Relaxed surfaces of GdHfNO2 (Pnma)

Miller indices refer to the conventional cell with roughly a = 5.8 Å, b = 8.0 Å, c = 5.5 Å. A slab's termination, or an adsorbate's site, needn't be the most stable one. Unless it was free, the lattice is the bulk crystal's, which may come from another functional.

A (001) slab (8 Gd, 8 Hf, 8 N and 16 O atoms), relaxed in r2SCAN:
40
Lattice="5.7158 0 0 0 8.2178 0 0 0 25.7017" pbc="T T F"
O 3.655 4.156 7.945
O 3.655 8.171 7.945
N 0.308 2.054 8.033
Gd 2.532 2.054 8.416
Gd 2.692 6.163 8.648
Hf 5.497 0.089 8.678
Hf 5.497 4.02 8.678
N 0.282 6.163 8.789
O 1.701 0.42 9.83
O 1.701 3.689 9.83
O 4.816 0.312 10.539
O 4.816 3.797 10.539
N 3.207 6.163 10.793
Gd 5.537 6.163 11.316
Gd 0.393 2.054 11.467
Hf 2.904 4.124 11.459
Hf 2.904 8.202 11.459
N 2.744 2.054 12.012
O 1.167 4.617 12.512
O 1.167 7.709 12.512
O 4.026 4.615 13.188
O 4.026 7.711 13.188
N 5.604 2.054 13.688
Gd 3.252 2.054 14.232
Hf 0.047 4.124 14.241
Hf 0.047 8.202 14.241
Gd 2.681 6.163 14.383
N 0.351 6.163 14.908
O 1.959 0.312 15.161
O 1.959 3.797 15.161
O 4.561 0.42 15.87
O 4.561 3.689 15.87
N 3.142 6.163 16.912
Hf 2.642 0.089 17.022
Hf 2.642 4.02 17.022
Gd 5.552 6.163 17.052
Gd 5.392 2.054 17.283
N 3.168 2.054 17.667
O 0.8 4.155 17.755
O 0.8 8.171 17.755

A (010) slab (8 Gd, 8 Hf, 8 N and 16 O atoms), relaxed in r2SCAN with the first 14 atoms held:
40
Lattice="5.5777 0 0 0 5.7158 0 0 0 30.123" pbc="T T F"
Hf 0 0 12.161
Hf 2.789 2.858 12.161
O 0.978 1.841 12.523
O 1.811 4.699 12.523
Gd 2.863 0.259 14.215
N 3.305 2.61 14.215
Gd 5.503 3.117 14.215
N 5.062 5.468 14.215
O 0.978 1.841 15.908
O 1.811 4.699 15.908
Hf 0 0 16.27
Hf 2.789 2.858 16.27
O 3.766 1.017 16.631
O 4.6 3.875 16.631
O 0.991 1.837 7.812
O 1.798 4.695 7.812
Hf 2.664 2.857 8.197
Hf 0.124 5.715 8.197
O 3.957 1.25 8.54
O 4.409 4.107 8.54
Gd 5.525 2.598 10.01
Gd 2.841 5.456 10.01
N 0.558 0.21 10.113
N 2.231 3.068 10.113
O 3.807 1.055 11.753
O 4.56 3.912 11.753
N 0.499 0.243 18.326
Gd 0.082 2.601 18.328
N 2.29 3.101 18.326
Gd 2.707 5.459 18.328
O 3.743 0.984 20.092
O 4.625 3.842 20.092
Hf 0.039 0.022 20.409
Hf 2.751 2.88 20.41
O 0.923 1.894 20.679
O 1.867 4.752 20.679
Gd 3.015 0.314 22.317
Gd 5.353 3.172 22.317
N 3.25 2.573 22.44
N 5.118 5.431 22.44

A (100) slab (8 Gd, 8 Hf, 8 N and 16 O atoms), relaxed in r2SCAN:
40
Lattice="5.5777 0 0 0 8.2178 0 0 0 25.9875" pbc="T T F"
O 1.976 4.243 7.951
O 1.976 8.084 7.951
N 5.063 6.163 8.322
Gd 2.624 2.054 8.619
N 0.352 2.054 8.799
Hf 0.157 4.222 8.759
Gd 2.922 6.163 8.812
Hf 0.157 8.105 8.759
O 3.887 0.444 9.828
O 3.887 3.665 9.828
O 0.91 4.51 10.58
O 0.91 7.817 10.58
Gd 5.461 2.054 11.193
N 3.313 6.163 11.242
Hf 2.77 4.134 11.528
Hf 2.77 8.193 11.528
N 2.175 2.054 11.663
Gd 5.465 6.163 11.941
O 4.497 0.396 12.641
O 4.497 3.713 12.641
O 1.708 4.504 13.346
O 1.708 7.823 13.346
Gd 2.677 2.054 14.044
N 4.964 6.163 14.322
Hf 5.559 0.025 14.458
Hf 5.559 4.084 14.458
N 0.525 2.054 14.745
Gd 2.673 6.163 14.792
O 3.699 0.402 15.406
O 3.699 3.707 15.406
O 1.098 4.553 16.158
O 1.098 7.774 16.158
Hf 2.946 0.113 17.227
Gd 0.133 2.054 17.174
Hf 2.946 3.996 17.227
N 3.141 6.163 17.187
Gd 5.413 6.163 17.366
N 2.274 2.054 17.665
O 4.764 0.134 18.035
O 4.764 3.975 18.035

A (101) slab (12 Gd, 12 Hf, 12 N and 24 O atoms), relaxed in r2SCAN with the first 24 atoms held:
60
Lattice="7.9863 0 0 0 8.2178 0 0 0 27.2495" pbc="T T F"
Gd 6.1 6.163 11.576
Gd 2.003 6.163 11.682
O 0.83 0.362 11.799
O 0.83 3.747 11.799
O 3.651 4.471 11.821
O 3.651 7.856 11.821
Gd 2.478 2.054 11.938
Gd 6.368 2.054 12.044
O 6.279 4.471 13.22
O 6.279 7.856 13.22
N 4.469 2.054 13.264
N 0.831 6.163 13.609
Hf 0.293 0 13.806
Hf 4.286 0 13.806
Hf 0.293 4.109 13.806
Hf 4.286 4.109 13.806
N 7.742 2.054 14.002
N 4.103 6.163 14.348
O 2.293 0.362 14.392
O 2.293 3.747 14.392
Gd 2.204 6.163 15.568
Gd 6.094 6.163 15.674
O 4.921 0.362 15.791
O 4.921 3.747 15.791
O 4.524 0.583 7.886
O 4.524 3.526 7.886
O 7.322 4.315 7.884
Gd 6.206 6.163 7.857
O 7.322 8.012 7.884
Gd 2.599 2.054 8.258
Gd 6.262 2.054 8.264
N 0.477 2.054 9.251
O 2.233 4.341 9.302
O 2.233 7.986 9.302
N 4.87 6.163 9.641
Hf 0.269 4.118 9.667
Hf 0.269 8.208 9.667
Hf 4.211 4.159 9.761
Hf 4.211 8.167 9.761
N 3.76 2.054 10.17
N 7.963 6.163 10.341
O 6.213 0.464 10.402
O 6.213 3.645 10.402
Gd 6.538 2.054 15.826
O 7.684 4.466 15.881
O 7.684 7.861 15.881
Gd 2.321 2.054 16.07
O 2.312 4.327 17.197
O 2.312 8 17.197
N 0.391 2.054 17.378
Hf 4.364 0.114 17.67
Hf 4.364 3.995 17.67
Hf 0.303 4.147 17.735
N 4.724 6.163 17.697
Hf 0.303 8.179 17.735
N 3.889 2.054 17.944
N 0.204 6.163 18.418
O 6.308 0.073 18.537
O 6.308 4.036 18.537
Gd 6.257 6.163 19.321
